Relaxed point defects in AsInO4 (Pbcn)

Each is one defect in a periodic cell, named by the atoms that it adds and removes. Nearby atoms may have rearranged, and its site needn't be the most stable one. Unless it was free, the lattice is the bulk crystal's, which may come from another functional.

O in place of one As atom (As15In16O65, charge -2, atomic moments summing to 0.9 μB), loosely relaxed in r2SCAN:
96
Lattice="0 0 -9.5103 9.4929 0 -4.7551 0 -11.7226 0" pbc="T T T"
O 8.541 -9.464 -13.697
O 9.491 -10.336 -13.079
In 7.216 -1.891 -13.1
O 5.814 -9.662 -12.412
O 6.058 -3.758 -12.402
O 6.091 -6.392 -12.202
O 5.729 -0.559 -12.215
O 8.127 -5.331 -11.587
O 8.297 -11.356 -11.47
O 8.171 -7.921 -11.395
O 8.483 -2.154 -11.413
As 9.477 -0.777 -10.802
In 7.196 -9.804 -10.724
As 2.382 -6.691 -10.694
As 7.112 -6.691 -10.707
In 4.747 -3.865 -10.701
As 4.747 -0.818 -10.701
O 6.077 -7.97 -10.05
O 1.323 -7.922 -10.006
O 1.011 -2.156 -9.989
O 5.806 -2.079 -10.024
O 1.197 -11.357 -9.931
O 5.754 -11.183 -9.823
O 6.092 -5.351 -9.822
O 1.366 -5.331 -9.814
O 3.403 -6.392 -9.199
O 8.121 -6.42 -9.199
O 3.764 -0.559 -9.187
O 8.494 -0.539 -9.172
O 3.68 -9.662 -8.989
O 8.443 -9.624 -8.988
O 3.435 -3.758 -9
O 8.16 -3.823 -9.007
In 4.744 -7.875 -8.36
As 4.751 -10.923 -8.33
In 0 -7.618 -8.323
As 7.111 -5.06 -8.326
As 2.408 -5.011 -8.326
In 7.174 -1.966 -8.326
In 2.277 -1.891 -8.301
O 0.948 -9.465 -7.703
O 5.787 -9.651 -7.644
O 1.355 -3.797 -7.619
O 6.075 -3.799 -7.649
O 1.396 -6.362 -7.43
O 6.088 -6.431 -7.449
O 5.778 -0.532 -7.432
O 1.167 -0.532 -7.276
O 3.751 -11.191 -6.825
O 8.497 -11.138 -6.835
O 3.421 -5.352 -6.821
O 8.116 -5.36 -6.826
O 3.399 -7.987 -6.654
O 8.517 -2.095 -6.701
O 8.165 -7.96 -6.597
O 3.715 -2.093 -6.643
In 7.135 -9.82 -5.957
As 7.095 -6.706 -5.95
In 9.468 -3.867 -5.967
In 2.357 -9.821 -5.935
As 2.398 -6.706 -5.941
In 0.025 -3.867 -5.925
In 4.747 -3.87 -5.946
As 4.747 -0.84 -5.946
O 1.327 -7.961 -5.294
O 6.093 -7.986 -5.238
O 0.975 -2.095 -5.19
O 5.778 -2.093 -5.248
O 5.743 -11.191 -5.066
O 0.997 -11.138 -5.055
O 1.378 -5.36 -5.065
O 6.073 -5.352 -5.07
O 8.327 -0.532 -4.615
O 8.096 -6.362 -4.461
O 3.715 -0.532 -4.459
O 3.405 -6.432 -4.443
O 8.139 -3.797 -4.272
O 3.706 -9.65 -4.248
O 3.418 -3.8 -4.242
As 0 -10.93 -3.568
As 4.742 -10.923 -3.561
In 0 -7.867 -3.568
As 2.382 -5.061 -3.565
As 7.085 -5.011 -3.565
In 2.319 -1.966 -3.565
In 4.749 -7.875 -3.531
O 1.05 -9.625 -2.903
O 1.334 -3.823 -2.884
O 1.372 -6.42 -2.692
O 0.999 -0.539 -2.719
O 3.74 -11.184 -2.069
O 3.402 -5.351 -2.068
O 3.687 -2.079 -1.867
O 3.416 -7.97 -1.84
In 2.298 -9.805 -1.167
As 0.016 -0.777 -1.088

O in place of one As atom (As15In16O65, charge -4, atomic moments summing to 0.9 μB), loosely relaxed in r2SCAN:
96
Lattice="0 0 -9.5103 9.4929 0 -4.7551 0 -11.7226 0" pbc="T T T"
O 8.112 -9.33 -13.561
In 9.394 -7.802 -13.159
In 7.22 -1.874 -13.107
O 6.033 -3.753 -12.402
O 5.71 -9.647 -12.346
O 6.091 -6.403 -12.206
O 5.734 -0.551 -12.209
O 8.419 -11.36 -11.574
O 8.087 -5.305 -11.573
O 8.481 -2.153 -11.432
O 8.236 -7.864 -11.301
In 7.322 -9.8 -10.94
As 7.099 -6.682 -10.688
In 4.719 -3.851 -10.704
As 4.76 -0.792 -10.685
In 2.182 -9.858 -10.549
O 6.08 -7.967 -10.051
O 1.391 -11.663 -9.999
O 1.29 -7.922 -10.049
O 5.807 -2.077 -10.029
O 5.792 -11.163 -9.84
O 1.356 -5.353 -9.834
O 6.059 -5.335 -9.832
O 3.382 -6.417 -9.2
O 8.093 -6.388 -9.174
O 8.456 -0.527 -9.201
O 3.827 -0.567 -9.148
O 3.725 -9.67 -8.993
O 8.439 -9.639 -9.036
O 3.407 -3.783 -9.003
O 8.128 -3.817 -9.025
O 0.807 -10.108 -8.508
In 2.272 -1.888 -8.394
As 9.45 -10.956 -8.328
As 4.822 -10.906 -8.319
In 4.756 -7.889 -8.336
In 9.462 -7.891 -8.323
As 2.361 -5.04 -8.327
As 7.076 -5.041 -8.333
In 7.182 -1.953 -8.342
O 6.044 -3.77 -7.666
O 5.831 -9.646 -7.586
O 1.329 -3.803 -7.64
O 1.259 -9.227 -7.526
O 1.352 -6.4 -7.458
O 6.046 -6.38 -7.46
O 5.812 -0.534 -7.417
O 1.28 -0.597 -7.21
O 3.794 -11.178 -6.817
O 8.505 -11.153 -6.811
O 3.381 -5.336 -6.827
O 8.067 -5.334 -6.827
O 3.721 -2.08 -6.664
O 8.494 -2.143 -6.709
O 3.454 -7.944 -6.595
O 8.107 -7.911 -6.634
As 0.006 -0.773 -6.08
As 2.37 -6.713 -5.963
In 4.714 -3.855 -5.961
In 9.43 -3.935 -5.976
In 2.381 -9.839 -5.873
As 7.039 -6.685 -5.945
In 0.007 -3.867 -5.943
As 4.745 -0.826 -5.947
In 7.213 -9.796 -5.807
O 5.965 -7.905 -5.299
O 1.362 -7.947 -5.216
O 0.928 -2.121 -5.158
O 5.767 -2.086 -5.234
O 1.353 -5.35 -5.083
O 6.04 -5.303 -5.072
O 0.999 -11.167 -5.028
O 5.724 -11.192 -5.037
O 8.41 -0.575 -4.605
O 8.068 -6.329 -4.47
O 3.699 -0.539 -4.451
O 3.385 -6.395 -4.445
O 8.115 -3.785 -4.259
O 3.683 -9.655 -4.23
O 3.398 -3.788 -4.245
As 2.362 -5.068 -3.58
As 7.066 -5.005 -3.566
In 2.306 -1.973 -3.568
As 4.713 -10.928 -3.539
In 4.718 -7.863 -3.538
O 1.016 -9.66 -2.857
O 1.318 -3.84 -2.891
O 0.932 -0.611 -2.772
O 1.351 -6.421 -2.703
O 3.388 -5.352 -2.076
O 3.718 -11.191 -2.048
O 3.387 -7.988 -1.851
O 3.687 -2.061 -1.857
As 2.372 -6.708 -1.197
As 0.044 -0.862 -1.108
O 0.995 -2.297 -0.511

O in place of one In atom (As16In15O65, charge +1, atomic moments summing to 1.7 μB), loosely relaxed in r2SCAN:
96
Lattice="0 0 -9.5103 9.4929 0 -4.7551 0 -11.7226 0" pbc="T T T"
O 8.411 -9.655 -13.583
In 7.13 -1.956 -13.058
O 8.816 -8.388 -12.953
O 5.785 -9.63 -12.368
O 6.089 -3.797 -12.379
O 6.093 -6.425 -12.204
O 5.779 -0.516 -12.173
O 8.283 -8.267 -11.782
O 8.095 -5.375 -11.569
O 8.56 -11.207 -11.532
O 8.431 -2.085 -11.335
In 7.088 -9.871 -10.672
In 2.408 -9.762 -10.697
As 6.967 -6.469 -10.651
In 9.479 -3.902 -10.711
In 4.689 -3.837 -10.722
As 4.733 -0.811 -10.691
O 1.256 -7.935 -10.094
O 6.241 -7.946 -10.091
O 5.76 -2.078 -10.003
O 1.034 -2.05 -9.993
O 1.017 -11.17 -9.825
O 5.748 -11.22 -9.799
O 1.393 -5.334 -9.829
O 6.008 -5.28 -9.764
O 3.385 -6.463 -9.212
O 8.113 -6.359 -9.25
O 3.708 -0.512 -9.193
O 8.463 -0.509 -9.167
O 3.74 -9.616 -9.035
O 8.467 -9.617 -9.035
O 3.409 -3.829 -8.994
O 8.131 -3.771 -9.016
As 4.723 -10.903 -8.313
In 4.737 -7.826 -8.282
In 9.484 -7.794 -8.333
As 2.339 -5.079 -8.274
As 7.116 -4.995 -8.254
In 2.415 -2.027 -8.327
In 7.108 -1.957 -8.308
As 0.178 -10.992 -8.231
O 1.218 -9.762 -7.678
O 5.802 -9.619 -7.705
O 1.309 -3.777 -7.64
O 6.072 -3.747 -7.604
O 1.374 -6.387 -7.456
O 6.138 -6.387 -7.447
O 1.051 -0.641 -7.395
O 5.769 -0.502 -7.436
O 3.756 -11.16 -6.802
O 8.474 -11.135 -6.797
O 3.421 -5.319 -6.817
O 8.158 -5.308 -6.826
O 3.443 -7.938 -6.574
O 8.17 -7.928 -6.627
O 3.713 -2.053 -6.611
O 8.432 -2.046 -6.593
In 7.077 -9.708 -6.023
As 2.34 -6.675 -5.983
In 2.362 -9.727 -5.919
As 7.145 -6.66 -5.91
In 4.716 -3.861 -5.924
As 0.001 -0.849 -5.883
As 4.765 -0.801 -5.934
As 9.482 -0.793 -5.925
O 1.286 -7.925 -5.28
O 6.09 -7.938 -5.258
O 1.02 -2.108 -5.201
O 5.808 -2.055 -5.248
O 5.791 -11.156 -5.055
O 1.328 -5.313 -5.053
O 6.051 -5.304 -5.078
O 1.038 -11.212 -5.02
O 8.114 -6.302 -4.462
O 3.341 -6.378 -4.449
O 3.761 -0.517 -4.433
O 8.493 -0.443 -4.404
O 3.698 -9.643 -4.23
O 3.404 -3.758 -4.229
O 8.176 -3.733 -4.227
As 4.761 -10.896 -3.563
In 4.708 -7.831 -3.606
As 2.353 -5.025 -3.587
As 7.125 -5.029 -3.632
In 2.362 -1.955 -3.553
As 0.008 -10.878 -3.55
O 1.035 -9.599 -2.859
O 1.331 -3.772 -2.852
O 1.346 -6.378 -2.678
O 1.004 -0.497 -2.662
O 3.739 -11.194 -2.066
O 3.408 -5.334 -2.083
O 3.397 -7.937 -1.886
O 3.674 -2.053 -1.864
As 2.407 -6.622 -1.213
In 0.025 -3.871 -1.15

O in place of one In atom (As16In15O65, charge -1), loosely relaxed in r2SCAN:
96
Lattice="0 0 -9.5103 9.4929 0 -4.7551 0 -11.7226 0" pbc="T T T"
O 8.296 -9.608 -13.455
In 7.122 -1.952 -13.063
O 8.58 -8.273 -12.956
O 5.771 -9.643 -12.365
O 6.099 -3.797 -12.395
O 6.148 -6.44 -12.268
O 5.756 -0.525 -12.172
O 8.145 -5.365 -11.625
O 8.537 -11.215 -11.512
O 8.226 -8.156 -11.498
O 8.427 -2.088 -11.348
As 7.116 -6.661 -10.776
In 7.084 -9.849 -10.661
In 2.359 -9.679 -10.666
In 4.729 -3.901 -10.716
As 4.721 -0.824 -10.685
O 6.167 -7.971 -10.058
O 1.334 -7.938 -10.127
O 5.762 -2.092 -10.01
O 1.007 -2.04 -9.986
O 6.113 -5.36 -9.863
O 1.414 -5.296 -9.859
O 5.76 -11.238 -9.793
O 0.975 -11.139 -9.813
O 8.175 -6.432 -9.303
O 3.428 -6.391 -9.232
O 3.713 -0.526 -9.184
O 8.469 -0.537 -9.167
O 8.154 -3.792 -9.061
O 3.755 -9.636 -9.027
O 8.467 -9.644 -9.02
O 3.437 -3.793 -8.999
As 7.13 -5.059 -8.365
As 4.744 -10.902 -8.305
In 4.741 -7.819 -8.335
As 2.368 -5.083 -8.323
In 2.399 -2.023 -8.334
In 7.113 -1.997 -8.322
As 0.139 -10.915 -8.21
O 1.212 -9.741 -7.652
O 5.81 -9.636 -7.663
O 1.336 -3.774 -7.658
O 6.087 -3.797 -7.671
O 1.406 -6.369 -7.456
O 6.154 -6.411 -7.48
O 1.022 -0.627 -7.417
O 5.767 -0.525 -7.431
O 8.178 -5.325 -6.912
O 3.756 -11.171 -6.798
O 8.466 -11.133 -6.795
O 3.44 -5.31 -6.843
O 3.467 -7.937 -6.597
O 8.17 -7.95 -6.639
O 3.708 -2.057 -6.616
O 8.417 -2.047 -6.595
In 7.087 -9.697 -5.956
As 2.368 -6.665 -5.992
In 0.009 -3.922 -5.989
In 4.731 -3.871 -5.963
In 2.355 -9.707 -5.927
As 7.171 -6.648 -5.947
As 0.004 -0.858 -5.901
As 4.756 -0.805 -5.93
As 9.459 -0.781 -5.913
O 6.107 -7.91 -5.259
O 5.798 -2.065 -5.255
O 1.354 -7.918 -5.238
O 1.029 -2.118 -5.226
O 1.374 -5.289 -5.077
O 6.084 -5.28 -5.113
O 1.038 -11.238 -5.036
O 5.778 -11.173 -5.042
O 8.175 -6.212 -4.551
O 3.398 -6.357 -4.481
O 3.744 -0.531 -4.428
O 8.45 -0.416 -4.411
O 3.705 -9.648 -4.253
O 8.174 -3.694 -4.251
O 3.425 -3.747 -4.242
As 0.007 -10.901 -3.557
In 4.719 -7.819 -3.617
As 2.386 -5.032 -3.581
As 7.154 -5.022 -3.643
In 2.356 -1.97 -3.552
As 4.735 -10.896 -3.546
In 0.042 -7.829 -3.536
O 1.07 -9.657 -2.912
O 1.34 -3.766 -2.87
O 1.385 -6.365 -2.726
O 0.985 -0.528 -2.659
O 3.419 -5.33 -2.104
O 3.716 -11.185 -2.049
O 3.492 -7.922 -1.896
O 3.675 -2.073 -1.856
As 2.369 -6.701 -1.2
In 0.015 -3.892 -1.171

O in place of one In atom (As16In15O65, charge -3), loosely relaxed in r2SCAN:
96
Lattice="0 0 -9.5103 9.4929 0 -4.7551 0 -11.7226 0" pbc="T T T"
In 7.111 -1.983 -13.068
O 6.076 -3.799 -12.4
O 9.061 -7.792 -12.169
O 6.107 -6.427 -12.201
O 5.746 -0.52 -12.192
O 8.517 -11.19 -11.565
O 8.091 -5.316 -11.56
O 8.406 -2.089 -11.351
O 8.209 -8.002 -11.11
In 7.086 -9.794 -10.721
In 4.725 -3.888 -10.727
In 9.487 -3.906 -10.749
As 4.723 -0.807 -10.705
In 2.32 -9.697 -10.612
As 7.057 -6.635 -10.646
O 1.337 -7.927 -10.097
O 6.064 -7.952 -9.964
O 5.765 -2.077 -10.027
O 0.985 -11.236 -9.875
O 1.424 -5.299 -9.853
O 5.771 -11.214 -9.806
O 6.074 -5.309 -9.793
O 3.446 -6.381 -9.236
O 8.121 -6.351 -9.152
O 3.725 -0.522 -9.199
O 8.473 -0.538 -9.219
O 8.444 -9.663 -9.001
O 3.771 -9.633 -9.016
O 3.442 -3.766 -9.007
O 8.151 -3.765 -9.035
As 4.764 -10.9 -8.299
As 9.489 -10.921 -8.325
As 0.007 -10.836 -8.348
In 4.751 -7.815 -8.284
As 2.397 -5.057 -8.318
As 7.13 -5.016 -8.297
In 2.37 -1.98 -8.333
In 7.131 -1.97 -8.343
O 1.259 -9.826 -7.791
O 1.346 -3.754 -7.661
O 5.811 -9.654 -7.607
O 6.082 -3.745 -7.639
O 1.441 -6.328 -7.474
O 0.992 -0.631 -7.455
O 6.114 -6.353 -7.418
O 5.762 -0.547 -7.441
O 3.736 -11.188 -6.818
O 8.451 -11.228 -6.847
O 3.466 -5.287 -6.826
O 8.141 -5.283 -6.825
O 8.13 -7.921 -6.664
O 8.453 -2.118 -6.65
O 3.438 -7.932 -6.607
O 3.698 -2.065 -6.62
In 2.3 -9.711 -6.009
As 2.354 -6.652 -5.997
As 0.005 -0.831 -5.971
In 7.162 -9.731 -5.911
As 7.139 -6.659 -5.906
In 4.745 -3.869 -5.934
As 4.737 -0.805 -5.936
As 9.473 -0.848 -5.942
O 6.06 -7.932 -5.283
O 1.018 -2.106 -5.258
O 5.778 -2.068 -5.251
O 1.36 -7.915 -5.226
O 1.023 -11.211 -5.067
O 5.737 -11.193 -5.061
O 1.355 -5.294 -5.079
O 6.048 -5.292 -5.062
O 3.378 -6.359 -4.48
O 8.118 -6.321 -4.484
O 8.487 -0.631 -4.452
O 3.708 -0.541 -4.437
O 3.672 -9.647 -4.294
O 8.325 -9.787 -4.223
O 3.406 -3.755 -4.241
O 8.165 -3.756 -4.229
As 4.699 -10.891 -3.575
In 0.004 -7.841 -3.556
In 4.722 -7.82 -3.615
As 7.14 -5.078 -3.599
As 2.367 -5.041 -3.577
In 2.339 -1.985 -3.569
O 1.035 -9.666 -2.884
O 5.741 -9.635 -2.888
O 1.319 -3.783 -2.881
O 1.369 -6.374 -2.72
O 0.991 -0.559 -2.707
O 3.703 -11.172 -2.055
O 3.406 -5.329 -2.104
O 3.466 -7.937 -1.916
O 3.687 -2.068 -1.881
As 2.376 -6.712 -1.193
In 0.014 -3.915 -1.149
O 1.071 -2.104 -0.552

O in place of one In atom (As16In15O65, charge +2, atomic moments summing to 0.8 μB), loosely relaxed in r2SCAN:
96
Lattice="0 0 -9.5103 9.4929 0 -4.7551 0 -11.7226 0" pbc="T T T"
O 8.449 -9.649 -13.617
In 7.104 -1.986 -13.055
O 8.912 -8.4 -12.929
O 5.822 -9.63 -12.355
O 6.093 -3.812 -12.371
O 6.107 -6.433 -12.195
O 5.793 -0.517 -12.159
O 8.354 -8.267 -11.794
O 8.1 -5.38 -11.558
O 8.577 -11.155 -11.544
O 8.458 -2.05 -11.365
In 9.479 -3.893 -10.706
In 4.682 -3.841 -10.724
As 4.73 -0.815 -10.682
In 7.068 -9.86 -10.635
As 6.956 -6.448 -10.629
O 1.278 -7.935 -10.118
O 6.243 -7.937 -10.085
O 5.762 -2.077 -10.003
O 1.025 -2.048 -9.997
O 1.006 -11.163 -9.827
O 5.724 -11.214 -9.786
O 1.389 -5.341 -9.834
O 5.996 -5.268 -9.751
O 3.391 -6.449 -9.216
O 8.105 -6.346 -9.236
O 3.697 -0.521 -9.184
O 8.465 -0.493 -9.184
O 3.669 -9.632 -8.998
O 8.461 -9.608 -9.035
O 3.405 -3.828 -8.994
O 8.122 -3.76 -9.019
As 0.094 -11.039 -8.29
As 4.696 -10.91 -8.302
In 4.722 -7.816 -8.274
In 9.474 -7.779 -8.324
As 2.339 -5.085 -8.279
In 2.412 -2.038 -8.324
In 7.096 -1.95 -8.311
As 7.114 -4.985 -8.241
O 1.255 -9.774 -7.719
O 5.775 -9.614 -7.721
O 1.307 -3.78 -7.641
O 6.072 -3.737 -7.591
O 1.375 -6.399 -7.466
O 6.128 -6.379 -7.44
O 1.067 -0.577 -7.417
O 5.752 -0.493 -7.424
O 3.733 -11.153 -6.785
O 8.474 -11.137 -6.804
O 3.414 -5.333 -6.819
O 8.157 -5.311 -6.818
O 3.427 -7.953 -6.569
O 8.156 -7.937 -6.633
O 3.701 -2.052 -6.6
O 8.431 -2.054 -6.614
In 7.059 -9.709 -6.046
As 2.33 -6.674 -5.985
As 9.481 -0.811 -5.959
As 7.139 -6.666 -5.91
In 4.714 -3.872 -5.925
As 0.017 -0.828 -5.884
As 4.757 -0.806 -5.92
In 2.417 -9.724 -5.821
O 1.262 -7.947 -5.303
O 6.084 -7.947 -5.258
O 1.037 -2.087 -5.221
O 5.801 -2.059 -5.245
O 5.793 -11.151 -5.051
O 1.317 -5.322 -5.062
O 6.056 -5.316 -5.068
O 1.038 -11.19 -5.033
O 3.331 -6.401 -4.452
O 8.117 -6.331 -4.454
O 3.764 -0.505 -4.418
O 8.467 -0.466 -4.427
O 3.725 -9.635 -4.172
O 3.405 -3.769 -4.236
O 8.18 -3.747 -4.225
As 0.002 -10.869 -3.555
In 4.728 -7.817 -3.595
As 2.349 -5.033 -3.595
As 7.135 -5.044 -3.626
In 2.374 -1.965 -3.56
As 4.795 -10.901 -3.54
O 1.039 -9.595 -2.876
O 1.327 -3.773 -2.866
O 1.349 -6.376 -2.685
O 1.008 -0.492 -2.676
O 3.754 -11.195 -2.056
O 3.408 -5.336 -2.094
O 3.4 -7.938 -1.88
O 3.675 -2.054 -1.863
In 2.416 -9.768 -1.219
As 2.409 -6.617 -1.214
In 0.024 -3.88 -1.157

O in place of one In atom (As16In15O65, charge -2, atomic moments summing to 0.9 μB), loosely relaxed in r2SCAN:
96
Lattice="0 0 -9.5103 9.4929 0 -4.7551 0 -11.7226 0" pbc="T T T"
In 7.117 -1.973 -13.072
O 5.765 -9.642 -12.381
O 6.08 -3.798 -12.396
O 9.041 -7.787 -12.255
O 6.106 -6.423 -12.196
O 5.747 -0.525 -12.18
O 8.508 -11.188 -11.569
O 8.095 -5.329 -11.566
O 8.407 -2.09 -11.352
O 8.17 -7.994 -11.258
In 7.082 -9.836 -10.693
As 2.377 -6.716 -10.696
As 7.044 -6.59 -10.661
In 4.707 -3.877 -10.726
As 4.715 -0.812 -10.695
In 2.327 -9.699 -10.621
O 1.338 -7.935 -10.096
O 6.119 -7.949 -10.007
O 5.757 -2.083 -10.019
O 0.989 -11.226 -9.87
O 5.768 -11.228 -9.792
O 1.418 -5.31 -9.841
O 6.067 -5.306 -9.797
O 3.441 -6.387 -9.222
O 8.122 -6.368 -9.197
O 3.721 -0.521 -9.19
O 8.467 -0.531 -9.222
O 3.777 -9.634 -9.017
O 8.457 -9.647 -9.029
O 3.432 -3.776 -8.996
O 8.147 -3.774 -9.036
As 4.763 -10.904 -8.29
As 9.491 -10.918 -8.332
As 0.017 -10.834 -8.344
In 4.755 -7.828 -8.293
As 2.388 -5.068 -8.31
As 7.127 -5.017 -8.295
In 2.365 -1.985 -8.328
In 7.128 -1.969 -8.339
O 1.245 -9.812 -7.752
O 1.339 -3.768 -7.657
O 5.821 -9.653 -7.616
O 6.083 -3.752 -7.637
O 1.435 -6.343 -7.455
O 0.984 -0.628 -7.459
O 6.115 -6.365 -7.435
O 5.762 -0.545 -7.432
O 8.455 -11.213 -6.852
O 3.742 -11.185 -6.808
O 3.458 -5.294 -6.824
O 8.146 -5.3 -6.835
O 8.128 -7.926 -6.664
O 3.447 -7.935 -6.595
O 3.694 -2.062 -6.614
O 8.45 -2.11 -6.648
In 2.321 -9.72 -5.987
As 2.367 -6.654 -5.987
In 0.001 -3.902 -5.983
As 0.002 -0.828 -5.972
In 7.165 -9.738 -5.897
As 7.133 -6.666 -5.915
In 4.734 -3.863 -5.938
As 4.739 -0.806 -5.929
As 9.473 -0.839 -5.942
O 1.326 -7.912 -5.262
O 6.063 -7.933 -5.274
O 1.016 -2.102 -5.258
O 5.778 -2.07 -5.247
O 1.024 -11.215 -5.068
O 1.358 -5.296 -5.072
O 6.044 -5.293 -5.071
O 5.746 -11.195 -5.049
O 3.375 -6.369 -4.469
O 8.105 -6.321 -4.483
O 8.474 -0.595 -4.461
O 3.715 -0.538 -4.43
O 3.687 -9.651 -4.273
O 8.362 -9.736 -4.214
O 3.409 -3.758 -4.235
O 8.165 -3.754 -4.235
As 4.716 -10.899 -3.56
In 4.723 -7.831 -3.606
As 7.131 -5.061 -3.614
As 2.366 -5.039 -3.572
In 2.339 -1.981 -3.571
In 0.018 -7.839 -3.535
O 1.04 -9.664 -2.895
O 1.32 -3.78 -2.878
O 1.371 -6.373 -2.713
O 0.99 -0.553 -2.705
O 3.401 -5.33 -2.094
O 3.712 -11.173 -2.047
O 3.477 -7.935 -1.903
O 3.675 -2.066 -1.874
In 0.018 -3.91 -1.154
O 1.058 -2.098 -0.539

As in place of one O atom (As17In16O63, charge +1), loosely relaxed in r2SCAN:
96
Lattice="0 0 -9.5103 9.4929 0 -4.7551 0 -11.7226 0" pbc="T T T"
In 9.44 -7.715 -13.198
In 7.152 -1.965 -13.09
O 5.902 -9.638 -12.368
O 6.08 -3.753 -12.391
O 6.128 -6.359 -12.197
O 5.811 -0.527 -12.125
O 8.532 -11.173 -11.625
O 8.147 -5.321 -11.601
O 8.181 -7.925 -11.406
O 8.404 -2.104 -11.385
As 9.478 -0.858 -10.757
In 7.161 -9.75 -10.692
As 7.142 -6.669 -10.705
In 4.754 -3.867 -10.706
As 4.721 -0.808 -10.652
O 1.043 -11.243 -9.993
O 6.083 -7.932 -10.019
O 5.763 -2.048 -9.971
O 5.641 -11.09 -9.776
O 1.354 -5.353 -9.834
O 6.113 -5.321 -9.829
O 8.399 -0.52 -9.268
O 3.353 -6.432 -9.206
O 8.147 -6.376 -9.215
O 3.698 -0.529 -9.143
O 8.416 -9.629 -9.003
O 3.421 -3.802 -9.022
O 8.177 -3.774 -9.017
O 3.314 -9.684 -8.829
As 9.418 -10.954 -8.38
As 0.036 -10.949 -8.433
In 4.771 -7.759 -8.318
In 9.488 -7.803 -8.328
As 2.364 -5.045 -8.326
As 7.13 -5.018 -8.34
In 2.378 -2.025 -8.32
In 7.13 -1.981 -8.327
As 4.71 -10.974 -8.226
As 1.768 -9.428 -7.764
O 5.663 -9.605 -7.658
O 1.316 -3.777 -7.672
O 6.082 -3.766 -7.654
O 6.106 -6.356 -7.453
O 0.999 -0.669 -7.483
O 1.361 -6.333 -7.434
O 5.794 -0.519 -7.413
O 8.471 -11.176 -6.865
O 3.405 -5.294 -6.841
O 8.139 -5.32 -6.841
O 3.768 -11.233 -6.715
O 8.145 -7.927 -6.653
O 3.503 -7.866 -6.593
O 3.723 -2.086 -6.592
O 8.438 -2.09 -6.642
In 7.117 -9.73 -5.965
As 7.108 -6.648 -5.97
In 0.015 -3.9 -5.958
In 4.758 -3.882 -5.956
As 2.411 -6.642 -5.949
As 4.765 -0.831 -5.9
In 2.427 -9.808 -5.443
O 6.095 -7.924 -5.266
O 1.008 -2.103 -5.261
O 1.358 -7.892 -5.235
O 5.812 -2.075 -5.233
O 0.951 -11.255 -5.094
O 1.402 -5.298 -5.081
O 6.102 -5.314 -5.067
O 5.816 -11.185 -5.024
O 8.123 -6.341 -4.484
O 8.507 -0.522 -4.505
O 3.426 -6.365 -4.444
O 3.763 -0.49 -4.395
O 8.488 -9.622 -4.304
O 8.168 -3.763 -4.271
O 3.459 -3.762 -4.233
O 3.83 -9.606 -4.054
As 2.405 -5.028 -3.579
As 7.118 -4.998 -3.572
In 2.386 -1.984 -3.591
As 4.882 -10.924 -3.489
In 4.822 -7.772 -3.54
O 1.094 -9.684 -3.099
O 1.353 -3.777 -2.896
O 0.975 -0.57 -2.785
O 1.394 -6.374 -2.734
O 3.411 -5.328 -2.067
O 3.773 -11.176 -2.035
O 3.471 -7.942 -1.863
O 3.697 -2.053 -1.852
In 2.334 -9.734 -1.403
As 0.031 -0.852 -1.257
As 2.387 -6.669 -1.231
In 0.02 -3.895 -1.21
O 1.271 -7.936 -0.705
O 1.06 -2.104 -0.556

As in place of one O atom (As17In16O63, charge +3), loosely relaxed in r2SCAN:
96
Lattice="0 0 -9.5103 9.4929 0 -4.7551 0 -11.7226 0" pbc="T T T"
As 9.478 -10.955 -13.234
In 9.205 -7.653 -13.06
O 5.858 -9.627 -12.364
O 6.046 -3.743 -12.388
O 6.092 -6.38 -12.199
O 5.825 -0.518 -12.143
O 8.571 -11.125 -11.645
O 8.115 -5.341 -11.61
O 8.462 -2.058 -11.431
O 8.144 -7.937 -11.322
In 7.122 -9.778 -10.691
As 7.073 -6.654 -10.682
As 2.519 -6.548 -10.732
In 9.467 -3.872 -10.714
In 4.77 -3.841 -10.664
As 4.744 -0.836 -10.67
O 6.032 -7.936 -10.022
O 5.812 -2.061 -10.003
O 5.682 -11.145 -9.79
O 1.33 -5.496 -9.803
O 6.081 -5.317 -9.821
O 1.396 -8.379 -9.416
O 8.441 -0.496 -9.303
O 3.402 -6.437 -9.176
O 8.103 -6.362 -9.209
O 3.742 -0.595 -9.148
O 3.432 -9.793 -8.981
O 8.379 -9.615 -9.014
O 3.36 -3.841 -9.021
O 8.161 -3.76 -9.034
As 9.407 -10.916 -8.401
In 9.436 -7.789 -8.364
As 4.75 -11.019 -8.257
In 4.811 -7.787 -8.272
As 2.339 -5.086 -8.285
As 7.116 -4.995 -8.338
In 2.345 -2.043 -8.331
In 7.144 -1.958 -8.342
As 1.884 -9.475 -8.092
O 5.672 -9.636 -7.667
O 1.255 -3.84 -7.685
O 6.058 -3.75 -7.672
O 1.052 -0.564 -7.511
O 1.365 -6.458 -7.425
O 6.095 -6.347 -7.448
O 5.774 -0.527 -7.398
O 8.436 -11.206 -6.9
O 3.714 -11.192 -6.767
O 3.358 -5.325 -6.803
O 8.118 -5.306 -6.845
O 8.44 -2.108 -6.671
O 8.188 -7.902 -6.609
O 3.689 -2.076 -6.605
O 3.531 -7.902 -6.518
In 7.133 -9.732 -5.988
As 7.094 -6.639 -5.974
In 4.751 -3.866 -5.966
As 0.031 -0.809 -6.022
As 2.386 -6.679 -5.919
In 9.48 -3.913 -5.932
As 4.729 -0.834 -5.898
In 2.495 -9.733 -5.554
O 1.334 -7.951 -5.258
O 6.099 -7.934 -5.274
O 1.046 -2.069 -5.293
O 5.79 -2.066 -5.238
O 0.99 -11.152 -5.121
O 5.76 -11.146 -5.053
O 1.334 -5.359 -5.051
O 6.058 -5.317 -5.066
O 8.1 -6.282 -4.506
O 8.47 -0.515 -4.529
O 3.371 -6.399 -4.394
O 3.752 -0.491 -4.401
O 8.441 -9.598 -4.255
O 3.412 -3.778 -4.264
O 8.135 -3.755 -4.262
O 3.732 -9.622 -3.981
In 4.813 -7.808 -3.558
As 2.371 -5.025 -3.599
As 7.069 -4.981 -3.572
In 2.377 -1.987 -3.588
In 7.137 -1.958 -3.58
As 4.859 -10.932 -3.503
O 0.985 -9.618 -3.019
O 1.336 -3.814 -2.863
O 0.981 -0.546 -2.807
O 1.379 -6.455 -2.618
O 3.44 -5.305 -2.077
O 3.784 -11.231 -2.045
O 3.708 -2.079 -1.861
O 3.349 -7.976 -1.779
In 2.345 -9.846 -1.516
As 0.016 -0.866 -1.292
O 1.036 -2.118 -0.561
O 1.006 -11.255 -0.521
